Relaxed structures from a DFT study of these cases:
- ethanol adsorbed on bare C54-TiSi2(001)
- the reaction EtOH → OEt* + H* (by O-H scission; EtOH = ethanol) on bare C54-TiSi2(001)
- the reaction EtOH → C2H5O* + H* (by C-H scission, with further changes of bonds; EtOH = ethanol) on bare C54-TiSi2(001)

They can include metastable forms and reference structures, such as a clean host or a free molecule. Learned potentials proposed many of the starting structures, and made any amorphous part.

A slab (C2H6OSi64Ti32), relaxed in r2SCAN+rVV10 with the first 48 atoms held:
105
Lattice="12.5473 0 0 -1.763 12.492 0 0 0 25" pbc="T T F"
Si 4.962 0.254 6
Ti 2.242 0.781 6
Si 12.07 1.307 6
Si 9.447 1.816 6
Ti 6.727 2.342 6
Si 4.008 2.869 6
Si 1.384 3.377 6
Ti 11.212 3.904 6
Si 8.493 4.43 6
Si 5.869 4.939 6
Ti 3.15 5.465 6
Si 0.43 5.992 6
Si 10.354 6.5 6
Ti 7.634 7.027 6
Si 4.915 7.553 6
Si 2.292 8.062 6
Ti -0.428 8.588 6
Si 9.4 9.115 6
Si 6.776 9.623 6
Ti 4.057 10.15 6
Si 1.338 10.676 6
Si -1.286 11.184 6
Ti 8.542 11.711 6
Si 5.822 12.238 6
Ti 0 0 8.127
Si 9.828 0.527 8.127
Si 7.204 1.035 8.127
Ti 4.485 1.562 8.127
Si 1.765 2.088 8.127
Si 11.689 2.596 8.127
Ti 8.97 3.123 8.127
Si 6.25 3.65 8.127
Si 3.627 4.158 8.127
Ti 0.907 4.684 8.127
Si 10.735 5.211 8.127
Si 8.112 5.719 8.127
Ti 5.392 6.246 8.127
Si 2.673 6.773 8.127
Si 0.049 7.281 8.127
Ti 9.877 7.808 8.127
Si 7.158 8.334 8.127
Si 4.534 8.842 8.127
Ti 1.814 9.369 8.127
Si -0.905 9.896 8.127
Si 9.019 10.404 8.127
Ti 6.299 10.93 8.127
Si 3.58 11.457 8.127
Si 0.956 11.965 8.127
Ti 6.27 -0.001 10.243
Ti 2.694 3.124 10.248
Ti 11.663 6.246 10.245
Ti 8.089 9.37 10.244
Si 3.537 0.583 10.292
Si 0.908 1.063 10.258
Si 8.05 2.06 10.258
Si 5.426 2.56 10.324
Si -0.043 3.703 10.285
Si 9.875 4.196 10.261
Ti 7.184 4.686 10.337
Si 4.488 5.158 10.275
Si 1.862 5.666 10.286
Si 8.927 6.827 10.288
Si 6.296 7.312 10.26
Ti 3.604 7.809 10.336
Si 0.906 8.299 10.262
Si 10.827 8.789 10.288
Si 5.349 9.947 10.285
Si 2.725 10.436 10.265
Ti 0.026 10.929 10.345
Si 9.877 11.417 10.261
Si 7.246 11.913 10.287
Ti 10.757 1.561 10.35
Si 11.285 0.022 12.397
Ti 8.609 0.743 12.383
Ti 0.33 2.371 12.379
Si 10.222 3.093 12.399
Si 7.71 3.177 12.374
Si 2.196 4.303 12.449
Ti 9.346 5.522 12.384
Si 6.683 6.212 12.384
Si 4.152 6.323 12.37
Ti 1.464 6.981 12.39
Ti 5.752 8.632 12.389
Si 3.068 9.317 12.399
Si 0.558 9.408 12.395
Ti 10.418 10.092 12.386
Ti 2.192 11.763 12.387
Si -0.511 12.447 12.392
Si 5.878 1.148 12.471
Si 3.07 1.925 12.467
Ti 4.999 3.865 12.515
Si -0.445 5.065 12.466
Si 11.272 7.421 12.472
Si 8.49 8.202 12.473
Si 7.652 10.554 12.465
Si 4.957 11.285 12.451
O 4.978 3.809 14.648
H 4.252 3.254 14.963
H 6.785 4.538 15.179
H 6.862 2.056 15.457
C 5.977 4.001 15.679
C 6.443 2.684 16.245
H 5.546 4.653 16.444
H 5.621 2.143 16.719
H 7.211 2.857 17.001

A slab (C2H6OSi64Ti32), relaxed in r2SCAN+rVV10 with the first 48 atoms held:
105
Lattice="12.5473 0 0 -1.763 12.492 0 0 0 25" pbc="T T F"
Si 4.962 0.254 6
Ti 2.242 0.781 6
Si 12.07 1.307 6
Si 9.447 1.816 6
Ti 6.727 2.342 6
Si 4.008 2.869 6
Si 1.384 3.377 6
Ti 11.212 3.904 6
Si 8.493 4.43 6
Si 5.869 4.939 6
Ti 3.15 5.465 6
Si 0.43 5.992 6
Si 10.354 6.5 6
Ti 7.634 7.027 6
Si 4.915 7.553 6
Si 2.292 8.062 6
Ti -0.428 8.588 6
Si 9.4 9.115 6
Si 6.776 9.623 6
Ti 4.057 10.15 6
Si 1.338 10.676 6
Si -1.286 11.184 6
Ti 8.542 11.711 6
Si 5.822 12.238 6
Ti 0 0 8.127
Si 9.828 0.527 8.127
Si 7.204 1.035 8.127
Ti 4.485 1.562 8.127
Si 1.765 2.088 8.127
Si 11.689 2.596 8.127
Ti 8.97 3.123 8.127
Si 6.25 3.65 8.127
Si 3.627 4.158 8.127
Ti 0.907 4.684 8.127
Si 10.735 5.211 8.127
Si 8.112 5.719 8.127
Ti 5.392 6.246 8.127
Si 2.673 6.773 8.127
Si 0.049 7.281 8.127
Ti 9.877 7.808 8.127
Si 7.158 8.334 8.127
Si 4.534 8.842 8.127
Ti 1.814 9.369 8.127
Si -0.905 9.896 8.127
Si 9.019 10.404 8.127
Ti 6.299 10.93 8.127
Si 3.58 11.457 8.127
Si 0.956 11.965 8.127
Ti 6.27 0.003 10.248
Ti 2.692 3.123 10.242
Ti 11.661 6.245 10.246
Ti 8.092 9.371 10.245
Si 3.535 0.578 10.292
Si 0.91 1.06 10.257
Ti 10.76 1.561 10.347
Si 8.055 2.053 10.252
Si 5.422 2.562 10.319
Si -0.039 3.704 10.285
Si 9.872 4.193 10.258
Si 4.486 5.161 10.285
Si 1.861 5.669 10.284
Si 8.931 6.828 10.287
Si 6.289 7.324 10.254
Ti 3.604 7.806 10.337
Si 0.906 8.298 10.26
Si 10.828 8.791 10.287
Si 5.351 9.951 10.288
Si 2.727 10.435 10.264
Ti 0.028 10.929 10.343
Si 9.878 11.418 10.259
Si 7.245 11.913 10.289
Ti 7.184 4.685 10.353
Si 11.282 0.026 12.392
Ti 8.607 0.735 12.385
Si 3.085 1.911 12.445
Ti 0.333 2.366 12.373
Si 10.248 3.097 12.399
Si 7.742 3.161 12.364
Si 2.18 4.312 12.431
Ti 9.354 5.521 12.375
Si 4.16 6.336 12.391
Si 6.701 6.25 12.371
Ti 1.46 6.984 12.388
Ti 5.763 8.645 12.391
Si 3.075 9.31 12.394
Si 0.564 9.411 12.391
Ti 10.424 10.097 12.386
Ti 2.186 11.752 12.388
Si -0.513 12.442 12.392
Si 5.871 1.17 12.469
Ti 4.979 3.851 12.501
Si -0.44 5.069 12.471
Si 11.272 7.425 12.469
Si 8.513 8.207 12.475
Si 7.665 10.558 12.464
Si 4.941 11.3 12.461
O 5.223 4.031 14.621
H 5.08 4.945 14.902
H 5.094 2.127 15.288
H 2.842 3.175 15.56
C 4.982 3.118 15.725
C 3.611 3.324 16.319
H 5.779 3.271 16.458
H 3.505 4.329 16.735
H 3.448 2.609 17.128

A slab (C2H6OSi64Ti32), relaxed in r2SCAN+rVV10 with the first 48 atoms held:
105
Lattice="12.5473 0 0 -1.763 12.492 0 0 0 25" pbc="T T F"
Si 4.962 0.254 6
Ti 2.242 0.781 6
Si 12.07 1.307 6
Si 9.447 1.816 6
Ti 6.727 2.342 6
Si 4.008 2.869 6
Si 1.384 3.377 6
Ti 11.212 3.904 6
Si 8.493 4.43 6
Si 5.869 4.939 6
Ti 3.15 5.465 6
Si 0.43 5.992 6
Si 10.354 6.5 6
Ti 7.634 7.027 6
Si 4.915 7.553 6
Si 2.292 8.062 6
Ti -0.428 8.588 6
Si 9.4 9.115 6
Si 6.776 9.623 6
Ti 4.057 10.15 6
Si 1.338 10.676 6
Si -1.286 11.184 6
Ti 8.542 11.711 6
Si 5.822 12.238 6
Ti 0 0 8.127
Si 9.828 0.527 8.127
Si 7.204 1.035 8.127
Ti 4.485 1.562 8.127
Si 1.765 2.088 8.127
Si 11.689 2.596 8.127
Ti 8.97 3.123 8.127
Si 6.25 3.65 8.127
Si 3.627 4.158 8.127
Ti 0.907 4.684 8.127
Si 10.735 5.211 8.127
Si 8.112 5.719 8.127
Ti 5.392 6.246 8.127
Si 2.673 6.773 8.127
Si 0.049 7.281 8.127
Ti 9.877 7.808 8.127
Si 7.158 8.334 8.127
Si 4.534 8.842 8.127
Ti 1.814 9.369 8.127
Si -0.905 9.896 8.127
Si 9.019 10.404 8.127
Ti 6.299 10.93 8.127
Si 3.58 11.457 8.127
Si 0.956 11.965 8.127
Ti 6.278 0.001 10.245
Ti 2.698 3.121 10.25
Ti -0.877 6.245 10.244
Ti 8.085 9.367 10.246
Si 3.532 0.579 10.285
Si 0.902 1.088 10.278
Ti 10.754 1.56 10.341
Si 8.066 2.052 10.26
Si 5.435 2.542 10.284
Si -0.032 3.685 10.326
Si 9.885 4.19 10.256
Ti 7.181 4.686 10.348
Si 4.483 5.184 10.258
Si 1.855 5.666 10.293
Si 8.931 6.825 10.287
Si 6.298 7.321 10.26
Ti 3.602 7.809 10.345
Si 0.905 8.302 10.264
Si 10.825 8.788 10.285
Si 5.35 9.947 10.289
Si 2.722 10.441 10.261
Ti 0.026 10.929 10.337
Si 9.885 11.417 10.253
Si 7.247 11.912 10.288
Si 11.255 0.013 12.369
Ti 8.592 0.727 12.378
Si 3.209 1.941 12.446
Si 10.228 3.083 12.371
Si 7.718 3.159 12.397
Ti 5.062 3.875 12.376
Ti 9.334 5.508 12.384
Si 6.652 6.219 12.394
Si 4.138 6.289 12.392
Ti 1.441 6.98 12.388
Ti 5.76 8.644 12.387
Si 3.073 9.337 12.394
Si 0.56 9.423 12.396
Ti 10.42 10.098 12.386
Ti 2.169 11.76 12.387
Si -0.524 12.41 12.376
Si 5.84 1.181 12.465
Ti 0.389 2.376 12.506
Si 2.317 4.323 12.465
Si -0.481 5.092 12.474
Si 11.225 7.449 12.45
Si 8.521 8.179 12.462
Si 7.685 10.536 12.477
Si 4.907 11.315 12.47
O 0.489 2.464 14.671
H 1.363 2.876 14.759
H 10.84 1.014 15.113
H 0.736 0.519 15.353
C 0.306 1.46 15.708
C 11.385 1.326 16.007
H 10.968 2.271 16.356
H 0.861 1.797 16.586
H 11.236 0.566 16.775

A slab (C2H6OSi64Ti32), relaxed in r2SCAN+rVV10 with the first 48 atoms held:
105
Lattice="12.5473 0 0 -1.763 12.492 0 0 0 25" pbc="T T F"
Si 4.962 0.254 6
Ti 2.242 0.781 6
Si 12.07 1.307 6
Si 9.447 1.816 6
Ti 6.727 2.342 6
Si 4.008 2.869 6
Si 1.384 3.377 6
Ti 11.212 3.904 6
Si 8.493 4.43 6
Si 5.869 4.939 6
Ti 3.15 5.465 6
Si 0.43 5.992 6
Si 10.354 6.5 6
Ti 7.634 7.027 6
Si 4.915 7.553 6
Si 2.292 8.062 6
Ti -0.428 8.588 6
Si 9.4 9.115 6
Si 6.776 9.623 6
Ti 4.057 10.15 6
Si 1.338 10.676 6
Si -1.286 11.184 6
Ti 8.542 11.711 6
Si 5.822 12.238 6
Ti 0 0 8.127
Si 9.828 0.527 8.127
Si 7.204 1.035 8.127
Ti 4.485 1.562 8.127
Si 1.765 2.088 8.127
Si 11.689 2.596 8.127
Ti 8.97 3.123 8.127
Si 6.25 3.65 8.127
Si 3.627 4.158 8.127
Ti 0.907 4.684 8.127
Si 10.735 5.211 8.127
Si 8.112 5.719 8.127
Ti 5.392 6.246 8.127
Si 2.673 6.773 8.127
Si 0.049 7.281 8.127
Ti 9.877 7.808 8.127
Si 7.158 8.334 8.127
Si 4.534 8.842 8.127
Ti 1.814 9.369 8.127
Si -0.905 9.896 8.127
Si 9.019 10.404 8.127
Ti 6.299 10.93 8.127
Si 3.58 11.457 8.127
Si 0.956 11.965 8.127
Ti 6.271 0 10.242
Ti 2.692 3.122 10.244
Ti -0.879 6.249 10.245
Ti 8.084 9.37 10.25
Si 3.538 0.582 10.285
Si 0.903 1.07 10.259
Si 8.062 2.038 10.277
Si 5.44 2.543 10.286
Si -0.04 3.704 10.288
Si 9.868 4.197 10.255
Ti 7.181 4.683 10.342
Si 4.484 5.173 10.259
Si 1.858 5.667 10.288
Si 8.927 6.827 10.283
Si 6.302 7.313 10.266
Ti 3.604 7.805 10.343
Si 0.908 8.294 10.26
Si 10.823 8.791 10.288
Si 5.349 9.947 10.292
Si 2.724 10.429 10.258
Ti 0.026 10.93 10.347
Si 9.868 11.422 10.252
Si 7.241 11.927 10.325
Ti 10.762 1.562 10.35
Si 11.32 0.041 12.361
Si 5.777 1.179 12.444
Ti 0.383 2.397 12.38
Si 10.278 3.122 12.376
Si 7.748 3.198 12.384
Ti 5.043 3.859 12.386
Ti 9.333 5.516 12.387
Si 6.642 6.192 12.399
Si 4.128 6.278 12.393
Ti 1.449 6.973 12.388
Si 8.538 8.156 12.45
Ti 5.762 8.635 12.39
Si 3.065 9.319 12.393
Si 0.553 9.397 12.392
Ti 10.429 10.11 12.386
Si 4.891 11.286 12.45
Ti 2.151 11.74 12.376
Si -0.486 12.464 12.398
Ti 8.565 0.733 12.492
Si 3.137 1.947 12.47
Si 2.305 4.297 12.473
Si -0.467 5.082 12.474
Si 11.233 7.434 12.464
Si 7.695 10.508 12.49
O 8.847 0.616 14.618
H 7.325 12.189 14.814
H 7.773 2.152 15.375
H 7.009 0.567 15.579
C 7.955 1.113 15.65
C 8.599 0.988 17.007
H 9.535 1.546 17.046
H 7.041 12.435 17.251
H 7.927 1.381 17.772

A slab (C2H6OSi64Ti32), relaxed in r2SCAN+rVV10 with the first 48 atoms held:
105
Lattice="12.5473 0 0 -1.763 12.492 0 0 0 25" pbc="T T F"
Si 4.962 0.254 6
Ti 2.242 0.781 6
Si 12.07 1.307 6
Si 9.447 1.816 6
Ti 6.727 2.342 6
Si 4.008 2.869 6
Si 1.384 3.377 6
Ti 11.212 3.904 6
Si 8.493 4.43 6
Si 5.869 4.939 6
Ti 3.15 5.465 6
Si 0.43 5.992 6
Si 10.354 6.5 6
Ti 7.634 7.027 6
Si 4.915 7.553 6
Si 2.292 8.062 6
Ti -0.428 8.588 6
Si 9.4 9.115 6
Si 6.776 9.623 6
Ti 4.057 10.15 6
Si 1.338 10.676 6
Si -1.286 11.184 6
Ti 8.542 11.711 6
Si 5.822 12.238 6
Ti 0 0 8.127
Si 9.828 0.527 8.127
Si 7.204 1.035 8.127
Ti 4.485 1.562 8.127
Si 1.765 2.088 8.127
Si 11.689 2.596 8.127
Ti 8.97 3.123 8.127
Si 6.25 3.65 8.127
Si 3.627 4.158 8.127
Ti 0.907 4.684 8.127
Si 10.735 5.211 8.127
Si 8.112 5.719 8.127
Ti 5.392 6.246 8.127
Si 2.673 6.773 8.127
Si 0.049 7.281 8.127
Ti 9.877 7.808 8.127
Si 7.158 8.334 8.127
Si 4.534 8.842 8.127
Ti 1.814 9.369 8.127
Si -0.905 9.896 8.127
Si 9.019 10.404 8.127
Ti 6.299 10.93 8.127
Si 3.58 11.457 8.127
Si 0.956 11.965 8.127
Ti 6.277 0.001 10.245
Ti 2.701 3.121 10.246
Ti -0.877 6.243 10.245
Ti 8.086 9.367 10.244
Si 3.528 0.579 10.288
Si 0.905 1.088 10.287
Ti 10.754 1.558 10.341
Si 8.067 2.053 10.26
Si 5.436 2.542 10.285
Si -0.031 3.684 10.323
Si 9.886 4.188 10.256
Ti 7.181 4.686 10.348
Si 4.483 5.187 10.257
Si 1.856 5.666 10.288
Si 8.931 6.824 10.288
Si 6.299 7.322 10.257
Ti 3.602 7.809 10.344
Si 0.904 8.302 10.264
Si 10.826 8.787 10.288
Si 5.349 9.948 10.286
Si 2.722 10.441 10.26
Ti 0.025 10.932 10.341
Si 9.886 11.417 10.255
Si 7.244 11.911 10.287
Si 11.231 0.005 12.371
Ti 8.589 0.727 12.38
Si 3.236 1.951 12.449
Si 10.231 3.075 12.369
Si 7.72 3.158 12.397
Ti 5.075 3.885 12.374
Si 2.326 4.343 12.441
Ti 9.328 5.504 12.382
Si 6.656 6.226 12.392
Si 4.143 6.297 12.393
Ti 1.439 6.977 12.386
Ti 5.755 8.644 12.384
Si 3.065 9.33 12.391
Si 0.552 9.417 12.398
Ti 10.411 10.095 12.389
Ti 2.165 11.753 12.389
Si -0.552 12.401 12.384
Si 5.832 1.175 12.467
Ti 0.404 2.4 12.508
Si -0.483 5.078 12.47
Si 11.23 7.438 12.458
Si 8.512 8.179 12.464
Si 7.666 10.535 12.47
Si 4.909 11.309 12.464
O 0.438 2.247 14.68
H 1.243 1.721 14.792
H 10.93 3.835 15.264
H 0.867 4.193 15.263
C 0.414 3.298 15.696
C 11.539 3.538 16.12
H 1.027 2.956 16.532
H 11.106 2.642 16.568
H 11.509 4.345 16.854

A slab (C2H6OSi64Ti32), relaxed in r2SCAN+rVV10 with the first 48 atoms held:
105
Lattice="12.5473 0 0 -1.763 12.492 0 0 0 25" pbc="T T F"
Si 4.962 0.254 6
Ti 2.242 0.781 6
Si 12.07 1.307 6
Si 9.447 1.816 6
Ti 6.727 2.342 6
Si 4.008 2.869 6
Si 1.384 3.377 6
Ti 11.212 3.904 6
Si 8.493 4.43 6
Si 5.869 4.939 6
Ti 3.15 5.465 6
Si 0.43 5.992 6
Si 10.354 6.5 6
Ti 7.634 7.027 6
Si 4.915 7.553 6
Si 2.292 8.062 6
Ti -0.428 8.588 6
Si 9.4 9.115 6
Si 6.776 9.623 6
Ti 4.057 10.15 6
Si 1.338 10.676 6
Si -1.286 11.184 6
Ti 8.542 11.711 6
Si 5.822 12.238 6
Ti 0 0 8.127
Si 9.828 0.527 8.127
Si 7.204 1.035 8.127
Ti 4.485 1.562 8.127
Si 1.765 2.088 8.127
Si 11.689 2.596 8.127
Ti 8.97 3.123 8.127
Si 6.25 3.65 8.127
Si 3.627 4.158 8.127
Ti 0.907 4.684 8.127
Si 10.735 5.211 8.127
Si 8.112 5.719 8.127
Ti 5.392 6.246 8.127
Si 2.673 6.773 8.127
Si 0.049 7.281 8.127
Ti 9.877 7.808 8.127
Si 7.158 8.334 8.127
Si 4.534 8.842 8.127
Ti 1.814 9.369 8.127
Si -0.905 9.896 8.127
Si 9.019 10.404 8.127
Ti 6.299 10.93 8.127
Si 3.58 11.457 8.127
Si 0.956 11.965 8.127
Ti 6.279 0 10.246
Ti 2.699 3.123 10.242
Ti -0.878 6.244 10.247
Ti 8.085 9.366 10.246
Si 3.532 0.576 10.284
Si 0.906 1.085 10.283
Si 8.068 2.054 10.258
Si 5.432 2.541 10.284
Si -0.032 3.686 10.32
Si 9.885 4.194 10.252
Ti 7.179 4.686 10.346
Si 4.482 5.186 10.258
Si 1.857 5.668 10.293
Si 8.931 6.824 10.289
Si 6.298 7.32 10.259
Ti 3.601 7.809 10.345
Si 0.902 8.303 10.264
Si 10.826 8.786 10.288
Si 5.349 9.947 10.287
Si 2.723 10.441 10.261
Ti 0.025 10.931 10.336
Si 9.887 11.414 10.254
Si 7.245 11.911 10.287
Ti 10.755 1.562 10.352
Ti 8.589 0.728 12.376
Si 3.21 1.933 12.429
Si 10.197 3.084 12.364
Si 7.691 3.152 12.398
Ti 5.057 3.875 12.374
Si 2.303 4.334 12.447
Ti 9.332 5.508 12.385
Si 6.656 6.219 12.392
Si 4.14 6.292 12.395
Ti 1.442 6.986 12.389
Ti 5.752 8.639 12.387
Si 3.067 9.33 12.394
Si 0.555 9.43 12.394
Ti 10.412 10.093 12.391
Ti 2.172 11.759 12.39
Si -0.529 12.401 12.386
Si 9.475 12.488 12.371
Si 5.841 1.175 12.47
Ti 0.41 2.391 12.498
Si -0.478 5.079 12.472
Si 11.232 7.439 12.459
Si 8.513 8.18 12.465
Si 7.662 10.532 12.474
Si 4.909 11.311 12.467
O 0.184 2.214 14.62
H 0.328 1.304 14.911
H 0.318 4.126 15.26
H 2.56 3.074 15.563
C 0.42 3.14 15.713
C 1.785 2.934 16.318
H -0.382 3.003 16.442
H 1.884 1.932 16.743
H 1.945 3.655 17.122

A slab (C2H6OSi64Ti32), relaxed in r2SCAN+rVV10 with the first 48 atoms held:
105
Lattice="12.5473 0 0 -1.763 12.492 0 0 0 25" pbc="T T F"
Si 4.962 0.254 6
Ti 2.242 0.781 6
Si 12.07 1.307 6
Si 9.447 1.816 6
Ti 6.727 2.342 6
Si 4.008 2.869 6
Si 1.384 3.377 6
Ti 11.212 3.904 6
Si 8.493 4.43 6
Si 5.869 4.939 6
Ti 3.15 5.465 6
Si 0.43 5.992 6
Si 10.354 6.5 6
Ti 7.634 7.027 6
Si 4.915 7.553 6
Si 2.292 8.062 6
Ti -0.428 8.588 6
Si 9.4 9.115 6
Si 6.776 9.623 6
Ti 4.057 10.15 6
Si 1.338 10.676 6
Si -1.286 11.184 6
Ti 8.542 11.711 6
Si 5.822 12.238 6
Ti 0 0 8.127
Si 9.828 0.527 8.127
Si 7.204 1.035 8.127
Ti 4.485 1.562 8.127
Si 1.765 2.088 8.127
Si 11.689 2.596 8.127
Ti 8.97 3.123 8.127
Si 6.25 3.65 8.127
Si 3.627 4.158 8.127
Ti 0.907 4.684 8.127
Si 10.735 5.211 8.127
Si 8.112 5.719 8.127
Ti 5.392 6.246 8.127
Si 2.673 6.773 8.127
Si 0.049 7.281 8.127
Ti 9.877 7.808 8.127
Si 7.158 8.334 8.127
Si 4.534 8.842 8.127
Ti 1.814 9.369 8.127
Si -0.905 9.896 8.127
Si 9.019 10.404 8.127
Ti 6.299 10.93 8.127
Si 3.58 11.457 8.127
Si 0.956 11.965 8.127
Ti 10.766 1.55 10.246
Si 1.821 5.751 10.242
Ti 3.597 7.823 10.244
Ti 0.024 10.926 10.236
Ti 6.254 0.012 10.317
Si 3.565 0.503 10.251
Si 0.962 0.979 10.314
Si 8.019 2.09 10.264
Si 5.401 2.635 10.301
Si 0.016 3.61 10.267
Si 9.913 4.096 10.282
Ti 7.196 4.688 10.313
Si 4.448 5.247 10.317
Ti 11.654 6.245 10.343
Si 8.958 6.765 10.264
Si 6.318 7.285 10.256
Si 0.87 8.376 10.284
Si 10.784 8.882 10.26
Ti 8.09 9.37 10.33
Si 5.367 9.89 10.256
Si 2.754 10.374 10.282
Si 9.837 11.505 10.294
Si 7.222 11.987 10.255
Ti 2.702 3.12 10.357
Si 2.155 4.632 12.33
Ti 8.463 0.779 12.405
Si 5.706 1.445 12.401
Si 7.765 3.275 12.369
Si -0.395 4.741 12.385
Ti 9.489 5.42 12.357
Si 6.633 6.124 12.356
Ti 1.303 7.064 12.389
Si 11.169 7.775 12.39
Si 8.638 7.885 12.405
Ti 5.873 8.593 12.392
Si 3.126 9.055 12.431
Si 0.503 9.711 12.441
Ti 10.274 10.206 12.395
Si 7.568 10.837 12.364
Si 5.017 11.048 12.367
Ti 2.313 11.7 12.386
Si 11.188 0.373 12.477
Si 3.059 1.615 12.463
Ti 0.538 2.32 12.454
Si 10.358 2.735 12.466
Si 4.007 6.639 12.451
Si -0.348 12.081 12.457
Ti 4.902 3.958 12.599
H 2.079 2.187 13.685
O 4.741 3.884 14.379
H 2.35 4.226 15.549
C 4.41 3.617 15.709
H 4.179 2.547 15.804
H 3.456 5.52 16.038
C 3.23 4.459 16.153
H 5.288 3.823 16.334
H 2.994 4.261 17.201

A slab (C2H6OSi64Ti32), relaxed in r2SCAN+rVV10 with the first 48 atoms held:
105
Lattice="12.5473 0 0 -1.763 12.492 0 0 0 25" pbc="T T F"
Si 4.962 0.254 6
Ti 2.242 0.781 6
Si 12.07 1.307 6
Si 9.447 1.816 6
Ti 6.727 2.342 6
Si 4.008 2.869 6
Si 1.384 3.377 6
Ti 11.212 3.904 6
Si 8.493 4.43 6
Si 5.869 4.939 6
Ti 3.15 5.465 6
Si 0.43 5.992 6
Si 10.354 6.5 6
Ti 7.634 7.027 6
Si 4.915 7.553 6
Si 2.292 8.062 6
Ti -0.428 8.588 6
Si 9.4 9.115 6
Si 6.776 9.623 6
Ti 4.057 10.15 6
Si 1.338 10.676 6
Si -1.286 11.184 6
Ti 8.542 11.711 6
Si 5.822 12.238 6
Ti 0 0 8.127
Si 9.828 0.527 8.127
Si 7.204 1.035 8.127
Ti 4.485 1.562 8.127
Si 1.765 2.088 8.127
Si 11.689 2.596 8.127
Ti 8.97 3.123 8.127
Si 6.25 3.65 8.127
Si 3.627 4.158 8.127
Ti 0.907 4.684 8.127
Si 10.735 5.211 8.127
Si 8.112 5.719 8.127
Ti 5.392 6.246 8.127
Si 2.673 6.773 8.127
Si 0.049 7.281 8.127
Ti 9.877 7.808 8.127
Si 7.158 8.334 8.127
Si 4.534 8.842 8.127
Ti 1.814 9.369 8.127
Si -0.905 9.896 8.127
Si 9.019 10.404 8.127
Ti 6.299 10.93 8.127
Si 3.58 11.457 8.127
Si 0.956 11.965 8.127
Ti 11.653 6.253 10.246
Ti 8.09 9.37 10.246
Si 3.546 0.539 10.264
Si 0.918 1.046 10.263
Ti 10.77 1.563 10.347
Si 8.062 2.051 10.252
Si 5.426 2.55 10.317
Ti 2.689 3.126 10.293
Si -0.036 3.711 10.282
Si 9.866 4.193 10.259
Si 4.48 5.174 10.281
Si 1.853 5.705 10.265
Si 8.925 6.828 10.287
Si 6.293 7.321 10.256
Ti 3.604 7.803 10.331
Si 0.887 8.311 10.255
Si 10.825 8.798 10.287
Si 5.353 9.943 10.287
Si 2.739 10.423 10.261
Ti 0.023 10.93 10.335
Si 9.877 11.416 10.259
Si 7.246 11.913 10.292
Ti 4.517 12.488 10.251
Ti 7.175 4.682 10.352
Si 11.264 0.023 12.392
Ti 8.598 0.735 12.391
Si 3.212 1.746 12.363
Ti 0.354 2.373 12.355
Si 10.26 3.094 12.397
Si 7.747 3.169 12.362
Si 2.072 4.472 12.38
Ti 9.354 5.521 12.382
Si 6.689 6.236 12.377
Si 4.137 6.322 12.393
Ti 1.427 7.021 12.392
Ti 5.767 8.636 12.395
Si 3.085 9.276 12.383
Si 0.559 9.453 12.375
Ti 10.408 10.098 12.393
Ti 2.205 11.72 12.392
Si -0.526 12.424 12.409
Si 5.882 1.133 12.492
Ti 4.997 3.859 12.469
Si -0.482 5.09 12.489
Si 11.255 7.439 12.461
Si 8.508 8.192 12.468
Si 7.663 10.547 12.472
Si 4.949 11.276 12.452
O 5.166 3.727 14.602
H 5.389 2.822 14.861
H 4.229 5.385 15.277
H 2.573 3.522 15.353
C 4.498 4.414 15.691
C 3.289 3.649 16.167
H 3.568 2.662 16.545
H 5.233 4.563 16.487
H 2.802 4.195 16.977
